Relaxed structures: R-3m CdCN2(01-12) on F-43m CdSe(100)

6 cells of CdCN2(01-12) on 6 of CdSe(100), with [20-2-1] along [001]; the film is strained by +4.8% and −4.4% in the plane and +0.6% along its normal. The learned potential PET-MAD placed the film on the substrate, for up to three pairs of terminations. DFT then relaxed up to 6 Å on each side of the interface, with the rest of the substrate held and the rest of the film rigid, and the same atoms of each slab alone.

The interface (42 C, 90 Cd, 84 N and 48 Se atoms), relaxed in r2SCAN+rVV10:
264
Lattice="4.3211 4.3211 0 -12.9632 12.9632 0 0 0 56" pbc="T T F"
Cd 4.313 4.314 7.007
Cd -0.008 8.635 7.007
Cd -4.329 12.956 7.007
Se -1.885 4.318 7.125
Se 1.869 4.32 7.125
Se -6.206 8.639 7.125
Se -2.452 8.641 7.125
Se -10.527 12.96 7.125
Se -6.773 12.962 7.125
Cd 2.156 2.158 8.681
Cd -2.165 6.479 8.681
Cd 2.156 6.48 8.685
Cd -6.486 10.8 8.681
Cd -2.165 10.801 8.685
Cd -6.486 15.122 8.685
Se -0.004 2.148 10.232
Se -4.325 6.469 10.232
Se -0.006 6.495 10.233
Se -8.646 10.79 10.232
Se -4.327 10.816 10.233
Se -8.648 15.137 10.233
Cd 0 0 11.749
Cd -4.321 4.321 11.749
Cd 0 4.321 11.749
Cd -8.642 8.642 11.749
Cd -4.321 8.642 11.749
Cd -8.642 12.963 11.749
Se -2.16 4.321 13.277
Se 2.16 4.321 13.277
Se -6.482 8.642 13.277
Se -2.16 8.642 13.277
Se -10.803 12.963 13.277
Se -6.482 12.963 13.277
Cd -2.16 2.16 14.805
Cd 2.161 2.161 14.805
Cd -6.482 6.482 14.805
Cd -2.16 6.482 14.805
Cd -10.803 10.803 14.805
Cd -6.482 10.803 14.805
Se 0 2.16 16.332
Se -4.321 6.482 16.332
Se 0 6.482 16.332
Se -8.642 10.803 16.332
Se -4.321 10.803 16.332
Se -8.642 15.124 16.332
Cd 0 0 17.86
Cd -4.321 4.321 17.86
Cd 0 4.321 17.86
Cd -8.642 8.642 17.86
Cd -4.321 8.642 17.86
Cd -8.642 12.963 17.86
Se -2.16 4.321 19.388
Se 2.16 4.321 19.388
Se -6.482 8.642 19.388
Se -2.16 8.642 19.388
Se -10.803 12.963 19.388
Se -6.482 12.963 19.388
Cd -2.16 2.16 20.915
Cd 2.16 2.161 20.915
Cd -6.482 6.482 20.915
Cd -2.16 6.482 20.915
Cd -10.803 10.803 20.915
Cd -6.482 10.803 20.915
Se 0 2.16 22.443
Se -4.321 6.482 22.443
Se 0 6.482 22.443
Se -8.642 10.803 22.443
Se -4.321 10.803 22.443
Se -8.642 15.124 22.443
Cd 0 0 23.971
Cd -4.321 4.321 23.971
Cd 0 4.321 23.971
Cd -8.642 8.642 23.971
Cd -4.321 8.642 23.971
Cd -8.642 12.963 23.971
Se 2.131 4.273 25.497
Se -6.445 8.647 25.453
Se -2.136 8.649 25.538
Se -10.812 12.943 25.472
Se -6.514 13.01 25.452
Se -2.149 4.329 25.559
Cd -6.493 10.829 26.931
Cd 2.08 2.103 27.044
Cd 2.16 6.43 27.037
Cd -6.346 6.518 27.04
Cd -6.553 15.145 27.035
Cd -2.133 6.504 27.118
Se -4.28 11.399 28.337
Se -8.678 10.425 28.453
Se -0.06 1.639 28.576
Se -8.763 15.287 28.594
Se -4.229 6.5 28.735
Se 0.072 6.592 28.702
Cd -4.326 8.996 28.934
Cd -8.502 12.834 29.033
Cd -0.049 4.109 29.155
N -1.685 3.921 30.919
N 1.715 3.381 30.98
N -1.298 8.828 31.189
N -4.776 9.487 31.215
N -7.896 12.729 31.349
Cd 0.464 7.288 31.408
Cd -0.186 2.117 31.544
C 1.892 4.452 31.546
C -1.666 4.978 31.548
Cd -9.508 14.764 31.471
N -7.332 15.522 31.487
C -4.636 10.63 31.647
C -8.005 11.511 31.584
Cd -5.887 13.762 31.639
C -5.466 5.608 31.675
Cd -3.209 7.701 31.687
C -11.529 12.378 31.735
Cd -6.765 8.513 31.779
N -8.148 10.327 31.787
N -11.432 13.585 32.015
N 2.063 5.555 32.069
N -1.634 6.057 32.131
N -5.285 6.745 32.146
N -4.498 11.772 32.076
N 0.574 7.558 33.772
N -0.117 2.526 33.887
N -9.413 14.755 33.867
N -3.067 8.169 33.965
N -5.97 13.938 33.995
N -6.644 8.874 34.074
C -0.021 3.631 34.409
C -3.659 4.308 34.369
Cd 2.117 5.823 34.381
Cd -1.464 6.468 34.406
C -10.154 10.758 34.424
Cd -4.424 12.171 34.433
Cd -8 12.972 34.427
Cd -11.521 13.765 34.377
C -9.332 15.866 34.393
Cd -5.123 7.098 34.455
C -2.995 9.285 34.464
C -6.589 10.021 34.495
N 3.694 4.02 34.897
N 0.075 4.739 34.933
N -6.528 11.175 34.916
N -10.014 11.902 34.853
N -3.564 5.381 34.958
N -2.918 10.406 34.962
N 2.141 6.16 36.708
N -1.459 6.88 36.708
N -5.06 7.6 36.708
N -4.34 12.641 36.708
N -7.941 13.361 36.708
N -11.542 14.082 36.708
C 1.601 2.208 37.241
C -2 2.928 37.241
Cd 3.763 4.364 37.241
Cd 0.162 5.085 37.241
Cd -3.438 5.805 37.241
C -1.28 7.969 37.241
C -4.881 8.69 37.241
C -8.482 9.41 37.241
Cd -2.718 10.846 37.241
Cd -6.319 11.566 37.241
Cd -9.92 12.286 37.241
C -7.762 14.451 37.241
N 1.776 3.298 37.774
N -1.825 4.018 37.774
N -1.105 9.059 37.774
N -4.705 9.779 37.774
N -8.306 10.499 37.774
N -7.586 15.541 37.774
N 3.78 4.668 39.545
N 0.179 5.388 39.545
N -3.422 6.108 39.545
N -2.701 11.15 39.545
N -6.302 11.87 39.545
N -9.903 12.59 39.545
C -0.361 1.436 40.079
Cd 1.801 3.593 40.079
Cd -1.8 4.313 40.079
C 0.359 6.478 40.079
C -3.242 7.198 40.079
C -6.843 7.918 40.079
Cd -1.079 9.354 40.079
Cd -4.68 10.074 40.079
Cd -8.281 10.794 40.079
C -6.123 12.959 40.079
C -9.724 13.679 40.079
Cd -7.561 15.836 40.079
N -0.186 2.526 40.612
N 0.534 7.567 40.612
N -3.067 8.288 40.612
N -6.668 9.008 40.612
N -5.947 14.049 40.612
N -9.548 14.769 40.612
N 1.818 3.896 42.383
N -1.783 4.617 42.383
N -1.063 9.658 42.383
N -4.663 10.378 42.383
N -8.264 11.098 42.383
N -7.544 16.139 42.383
Cd -0.161 2.821 42.917
C 1.998 4.986 42.917
C -1.603 5.706 42.917
C -5.204 6.426 42.917
Cd 0.559 7.862 42.917
Cd -3.041 8.583 42.917
Cd -6.642 9.303 42.917
C -4.484 11.467 42.917
C -8.085 12.188 42.917
C -11.686 12.908 42.917
Cd -5.922 14.344 42.917
Cd -9.523 15.064 42.917
N 2.173 6.076 43.45
N -1.428 6.796 43.45
N -5.029 7.516 43.45
N -4.309 12.557 43.45
N -7.91 13.277 43.45
N -11.51 13.998 43.45
N -0.041 3.198 45.224
N -3.642 3.918 45.224
N -2.921 8.96 45.224
N -6.522 9.68 45.224
N -10.123 10.4 45.224
N -9.403 15.441 45.224
C 0.047 4.326 45.697
C -3.554 5.046 45.697
C -2.834 10.087 45.697
C -6.435 10.808 45.697
C -10.036 11.528 45.697
C -9.316 16.569 45.697
Cd -2.113 2.171 45.772
Cd -1.393 7.212 45.772
Cd -4.994 7.933 45.772
Cd -8.595 8.653 45.772
Cd -7.875 13.694 45.772
Cd -11.476 14.414 45.772
N 3.732 4.73 46.175
N 0.131 5.45 46.175
N -3.47 6.17 46.175
N -2.749 11.212 46.175
N -6.35 11.932 46.175
N -9.951 12.652 46.175
N 1.533 1.72 48.159
N -2.068 2.441 48.159
N -1.348 7.482 48.159
N -4.949 8.202 48.159
N -8.549 8.922 48.159
N -7.829 13.963 48.159
Cd -0.512 0.633 48.494
Cd 0.208 5.675 48.494
Cd -3.393 6.395 48.494
Cd -6.994 7.115 48.494
Cd -6.274 12.156 48.494
Cd -9.875 12.876 48.494
C 1.651 2.885 48.573
C -1.95 3.605 48.573
C -1.229 8.646 48.573
C -4.83 9.366 48.573
C -8.431 10.086 48.573
C -7.711 15.128 48.573
N 1.772 4.027 48.972
N -1.829 4.747 48.972
N -5.429 5.468 48.972
N -4.709 10.509 48.972
N -8.31 11.229 48.972
N -11.911 11.949 48.972

The strained slab of R-3m CdCN2(01-12) alone (42 C, 42 Cd and 84 N atoms), relaxed in r2SCAN+rVV10:
168
Lattice="4.3211 4.3211 0 -12.9632 12.9632 0 0 0 32" pbc="T T F"
N 1.807 3.14 7.087
N -1.794 3.86 7.087
N -1.074 8.901 7.087
N -4.675 9.621 7.087
N -8.276 10.342 7.088
N -7.556 15.383 7.087
C 1.932 4.276 7.511
C -1.669 4.996 7.511
C -5.27 5.716 7.511
C -4.55 10.758 7.511
C -8.151 11.478 7.511
C -11.752 12.198 7.511
Cd -0.224 2.211 7.587
Cd 0.496 7.252 7.587
Cd -3.105 7.972 7.587
Cd -6.706 8.692 7.587
Cd -5.986 13.734 7.587
Cd -9.587 14.454 7.587
N 2.055 5.436 7.938
N -1.546 6.156 7.938
N -5.147 6.876 7.939
N -4.427 11.917 7.939
N -8.028 12.638 7.938
N -11.629 13.358 7.939
N -0.143 2.447 9.883
N 0.577 7.488 9.883
N -3.023 8.208 9.883
N -6.624 8.928 9.883
N -5.904 13.97 9.883
N -9.505 14.69 9.883
Cd 2.098 5.726 10.316
Cd -1.503 6.446 10.316
Cd -5.104 7.166 10.316
Cd -4.383 12.207 10.316
Cd -7.984 12.928 10.316
Cd -11.585 13.648 10.316
C -0.063 3.57 10.371
C -3.664 4.29 10.37
C -2.944 9.331 10.371
C -6.545 10.051 10.371
C -10.145 10.771 10.371
C -9.425 15.813 10.371
N 3.618 3.975 10.853
N 0.017 4.695 10.853
N -3.584 5.415 10.853
N -2.864 10.456 10.853
N -6.465 11.177 10.853
N -10.065 11.897 10.853
N 2.131 6.138 12.631
N -1.47 6.858 12.631
N -5.071 7.579 12.631
N -4.35 12.62 12.631
N -7.951 13.34 12.631
N -11.552 14.06 12.631
C 1.591 2.186 13.164
C -2.01 2.906 13.164
Cd 3.753 4.343 13.164
Cd 0.152 5.063 13.164
Cd -3.449 5.783 13.164
C -1.29 7.948 13.164
C -4.891 8.668 13.164
C -8.492 9.388 13.164
Cd -2.728 10.824 13.164
Cd -6.329 11.544 13.164
Cd -9.93 12.265 13.164
C -7.772 14.429 13.164
N 1.766 3.276 13.698
N -1.835 3.996 13.698
N -1.115 9.038 13.698
N -4.716 9.758 13.698
N -8.317 10.478 13.698
N -7.596 15.519 13.698
N 3.77 4.646 15.469
N 0.169 5.367 15.469
N -3.432 6.087 15.469
N -2.712 11.128 15.469
N -6.312 11.848 15.469
N -9.913 12.568 15.469
C -0.372 1.415 16.002
Cd 1.791 3.571 16.002
Cd -1.81 4.291 16.002
C 0.349 6.456 16.002
C -3.252 7.176 16.002
C -6.853 7.896 16.002
Cd -1.09 9.333 16.002
Cd -4.691 10.053 16.002
Cd -8.291 10.773 16.002
C -6.133 12.937 16.002
C -9.734 13.658 16.002
Cd -7.571 15.814 16.002
N -0.196 2.505 16.535
N 0.524 7.546 16.535
N -3.077 8.266 16.535
N -6.678 8.986 16.535
N -5.958 14.027 16.535
N -9.559 14.748 16.535
N 1.808 3.875 18.307
N -1.793 4.595 18.307
N -1.073 9.636 18.307
N -4.674 10.356 18.307
N -8.275 11.077 18.307
N -7.554 16.118 18.307
Cd -0.171 2.8 18.84
C 1.987 4.964 18.84
C -1.614 5.684 18.84
C -5.215 6.404 18.84
Cd 0.549 7.841 18.84
Cd -3.052 8.561 18.84
Cd -6.653 9.281 18.84
C -4.494 11.446 18.84
C -8.095 12.166 18.84
C -11.696 12.886 18.84
Cd -5.932 14.322 18.84
Cd -9.533 15.043 18.84
N 2.163 6.054 19.373
N -1.438 6.774 19.373
N -5.039 7.494 19.373
N -4.319 12.536 19.373
N -7.92 13.256 19.373
N -11.521 13.976 19.373
N -0.051 3.177 21.147
N -3.652 3.897 21.147
N -2.932 8.938 21.147
N -6.532 9.658 21.147
N -10.133 10.378 21.147
N -9.413 15.42 21.147
C 0.036 4.304 21.62
C -3.564 5.025 21.62
C -2.844 10.066 21.62
C -6.445 10.786 21.62
C -10.046 11.506 21.62
C -9.326 16.547 21.62
Cd -2.123 2.15 21.695
Cd -1.403 7.191 21.695
Cd -5.004 7.911 21.695
Cd -8.605 8.631 21.695
Cd -7.885 13.672 21.695
Cd -11.486 14.393 21.695
N 3.722 4.708 22.098
N 0.121 5.428 22.098
N -3.48 6.149 22.098
N -2.76 11.19 22.098
N -6.361 11.91 22.098
N -9.961 12.63 22.098
N 1.523 1.699 24.082
N -2.078 2.419 24.082
N -1.358 7.46 24.082
N -4.959 8.18 24.082
N -8.56 8.9 24.082
N -7.839 13.942 24.082
Cd -0.522 0.612 24.417
Cd 0.198 5.653 24.417
Cd -3.403 6.373 24.417
Cd -7.004 7.093 24.417
Cd -6.284 12.134 24.417
Cd -9.885 12.855 24.417
C 1.641 2.863 24.496
C -1.96 3.583 24.496
C -1.24 8.624 24.496
C -4.84 9.345 24.496
C -8.441 10.065 24.496
C -7.721 15.106 24.496
N 1.762 4.006 24.896
N -1.839 4.726 24.896
N -5.44 5.446 24.896
N -4.72 10.487 24.896
N -8.32 11.207 24.896
N -11.921 11.928 24.896

The interface (42 C, 90 Cd, 84 N and 48 Se atoms), relaxed in r2SCAN+rVV10:
264
Lattice="4.3211 4.3211 0 -12.9632 12.9632 0 0 0 60.48" pbc="T T F"
Se 2.143 4.314 7.847
Se -2.178 8.635 7.847
Se -6.499 12.956 7.847
Cd 2.156 2.676 9.731
Cd 2.163 5.965 9.72
Cd -2.165 6.997 9.731
Cd -2.158 10.286 9.72
Cd -6.486 11.319 9.731
Cd -6.479 14.607 9.72
Se -0.008 2.163 11.184
Se -4.329 6.485 11.184
Se -0.001 6.483 11.177
Se -8.65 10.806 11.184
Se -4.322 10.804 11.177
Se -8.643 15.125 11.177
Cd -4.298 4.322 12.724
Cd -0.021 4.327 12.727
Cd -8.619 8.643 12.724
Cd -4.342 8.648 12.727
Cd -12.94 12.964 12.724
Cd -8.663 12.969 12.727
Se -2.16 4.321 14.245
Se 2.16 4.321 14.245
Se -6.482 8.642 14.245
Se -2.16 8.642 14.245
Se -10.803 12.963 14.245
Se -6.482 12.963 14.245
Cd -2.16 2.16 15.773
Cd 2.161 2.161 15.773
Cd -6.482 6.482 15.773
Cd -2.16 6.482 15.773
Cd -10.803 10.803 15.773
Cd -6.482 10.803 15.773
Se 0 2.16 17.301
Se -4.321 6.482 17.301
Se 0 6.482 17.301
Se -8.642 10.803 17.301
Se -4.321 10.803 17.301
Se -8.642 15.124 17.301
Cd 0 0 18.828
Cd -4.321 4.321 18.828
Cd 0 4.321 18.828
Cd -8.642 8.642 18.828
Cd -4.321 8.642 18.828
Cd -8.642 12.963 18.828
Se -2.16 4.321 20.356
Se 2.16 4.321 20.356
Se -6.482 8.642 20.356
Se -2.16 8.642 20.356
Se -10.803 12.963 20.356
Se -6.482 12.963 20.356
Cd -2.16 2.16 21.884
Cd 2.16 2.161 21.884
Cd -6.482 6.482 21.884
Cd -2.16 6.482 21.884
Cd -10.803 10.803 21.884
Cd -6.482 10.803 21.884
Se 0 2.16 23.412
Se -4.321 6.482 23.412
Se 0 6.482 23.412
Se -8.642 10.803 23.412
Se -4.321 10.803 23.412
Se -8.642 15.124 23.412
Cd 0 0 24.939
Cd -4.321 4.321 24.939
Cd 0 4.321 24.939
Cd -8.642 8.642 24.939
Cd -4.321 8.642 24.939
Cd -8.642 12.963 24.939
Se -2.16 4.321 26.467
Se 2.16 4.321 26.467
Se -6.482 8.642 26.467
Se -2.16 8.642 26.467
Se -10.803 12.963 26.467
Se -6.482 12.963 26.467
Cd -2.078 6.485 27.975
Cd 2.011 6.482 27.952
Cd -10.749 10.79 28.002
Cd -6.499 10.822 28.016
Cd -2.174 10.779 27.986
Cd -10.765 15.157 28.002
Se -0.076 2.039 29.33
Se -4.282 6.495 29.402
Se -0.018 6.364 29.613
Se -4.328 10.922 29.563
Se -8.583 15.052 29.553
Se -8.638 10.831 29.743
Cd -3.885 4.324 30.858
Cd -4.562 8.71 30.897
Cd -0.423 3.984 30.993
Cd -12.671 12.883 30.982
Cd -7.904 8.715 31.133
Cd -9.356 12.97 31.114
Se -11.104 14.142 32.499
Se -6.123 7.755 32.621
Se -2.183 4.523 32.682
N 3.19 3.382 34.746
N -7.082 10.657 34.709
N -3.454 9.928 34.768
N -10.54 11.328 34.769
N -4.259 4.909 34.894
N -0.289 4.121 35.041
Cd -2.482 3.236 35.237
C 3.284 4.517 35.197
Cd -5.504 8.946 35.171
C -6.932 11.769 35.186
Cd 1.162 2.391 35.305
C -4.069 6.038 35.297
Cd -1.874 8.236 35.341
C -3.368 11.036 35.267
C -10.405 12.429 35.282
Cd -8.264 14.727 35.337
C -0.23 5.288 35.371
Cd -9.037 9.659 35.351
N -0.947 1.349 35.637
N -0.2 6.487 35.698
N -3.864 7.195 35.7
N -7.583 7.856 35.748
N -6.774 12.908 35.656
N -10.275 13.557 35.776
N -5.375 9.254 37.514
N 1.195 2.729 37.617
N -2.415 3.485 37.56
N -1.751 8.52 37.646
N -8.954 9.95 37.627
N -8.176 14.993 37.618
Cd -0.916 1.719 38.02
Cd -0.18 6.77 38.044
Cd -3.829 7.492 38.047
C 1.264 3.858 38.096
C -2.341 4.599 38.074
Cd -7.416 8.174 38.058
C -1.653 9.643 38.123
C -5.282 10.351 38.056
C -8.855 11.066 38.121
Cd -6.687 13.205 38.058
Cd -10.269 13.939 38.083
C -8.115 16.114 38.112
N 1.334 4.987 38.573
N -2.274 5.716 38.579
N -5.876 6.451 38.598
N -5.184 11.453 38.594
N -8.751 12.187 38.61
N -12.378 12.917 38.6
N -0.885 2.135 40.362
N -0.164 7.176 40.362
N -3.765 7.896 40.362
N -7.366 8.616 40.362
N -6.646 13.657 40.362
N -10.247 14.378 40.362
C -0.705 3.224 40.895
Cd 1.458 5.38 40.896
Cd -2.143 6.101 40.896
Cd -5.744 6.821 40.896
C 0.015 8.265 40.895
C -3.586 8.986 40.895
C -7.187 9.706 40.895
Cd -5.024 11.862 40.896
Cd -8.625 12.582 40.896
Cd -12.226 13.303 40.896
C -6.467 14.747 40.895
C -10.068 15.467 40.895
N 3.071 3.594 41.429
N -0.53 4.314 41.429
N -4.131 5.034 41.429
N -3.41 10.075 41.429
N -7.011 10.796 41.429
N -10.612 11.516 41.429
N 1.474 5.684 43.2
N -2.126 6.404 43.2
N -5.727 7.124 43.2
N -5.007 12.166 43.2
N -8.608 12.886 43.2
N -12.209 13.606 43.2
C 0.934 1.732 43.733
Cd 3.096 3.889 43.734
Cd -0.504 4.609 43.734
Cd -4.105 5.329 43.734
C 1.654 6.774 43.733
C -1.947 7.494 43.733
C -5.548 8.214 43.733
Cd -3.385 10.37 43.734
Cd -6.986 11.091 43.734
Cd -10.587 11.811 43.734
C -4.828 13.255 43.733
C -8.429 13.975 43.733
N 1.109 2.822 44.267
N -2.492 3.542 44.267
N -1.772 8.584 44.267
N -5.372 9.304 44.267
N -8.973 10.024 44.267
N -8.253 15.065 44.267
N 3.113 4.192 46.038
N -0.488 4.913 46.038
N -4.089 5.633 46.038
N -3.368 10.674 46.038
N -6.969 11.394 46.038
N -10.57 12.114 46.038
Cd 1.134 3.117 46.572
Cd -2.467 3.837 46.572
C 3.293 5.282 46.571
C -0.308 6.002 46.571
C -3.909 6.722 46.571
Cd -1.746 8.879 46.572
Cd -5.347 9.599 46.572
Cd -8.948 10.319 46.572
C -3.189 11.763 46.571
C -6.79 12.484 46.571
C -10.391 13.204 46.571
Cd -8.228 15.36 46.572
N -0.853 2.051 47.105
N -0.133 7.092 47.105
N -3.734 7.812 47.105
N -7.335 8.532 47.105
N -6.614 13.573 47.105
N -10.215 14.294 47.105
N 1.254 3.494 48.879
N -2.346 4.214 48.879
N -1.626 9.256 48.879
N -5.227 9.976 48.879
N -8.828 10.696 48.879
N -8.108 15.737 48.879
Cd -0.818 2.467 49.426
C 1.342 4.622 49.352
C -2.259 5.342 49.352
C -5.86 6.062 49.352
Cd -0.098 7.508 49.426
Cd -3.699 8.229 49.426
Cd -7.3 8.949 49.426
C -5.14 11.104 49.352
C -8.741 11.824 49.352
C -12.342 12.544 49.352
Cd -6.58 13.99 49.426
Cd -10.181 14.71 49.426
N 0.706 0.705 49.83
N 1.426 5.746 49.83
N -2.175 6.466 49.83
N -5.776 7.186 49.83
N -5.055 12.228 49.83
N -8.656 12.948 49.83
N -0.773 2.736 51.814
N -0.053 7.778 51.814
N -3.653 8.498 51.814
N -7.254 9.218 51.814
N -6.534 14.259 51.814
N -10.135 14.979 51.814
Cd 0.783 0.929 52.149
Cd 1.503 5.971 52.149
Cd -2.098 6.691 52.149
Cd -5.699 7.411 52.149
Cd -4.979 12.452 52.149
Cd -8.58 13.172 52.149
C 2.946 3.181 52.227
C -0.655 3.901 52.227
C -4.255 4.621 52.227
C -3.535 9.662 52.227
C -7.136 10.383 52.227
C -10.737 11.103 52.227
N 3.067 4.323 52.627
N -0.533 5.043 52.627
N -4.134 5.764 52.627
N -3.414 10.805 52.627
N -7.015 11.525 52.627
N -10.616 12.245 52.627
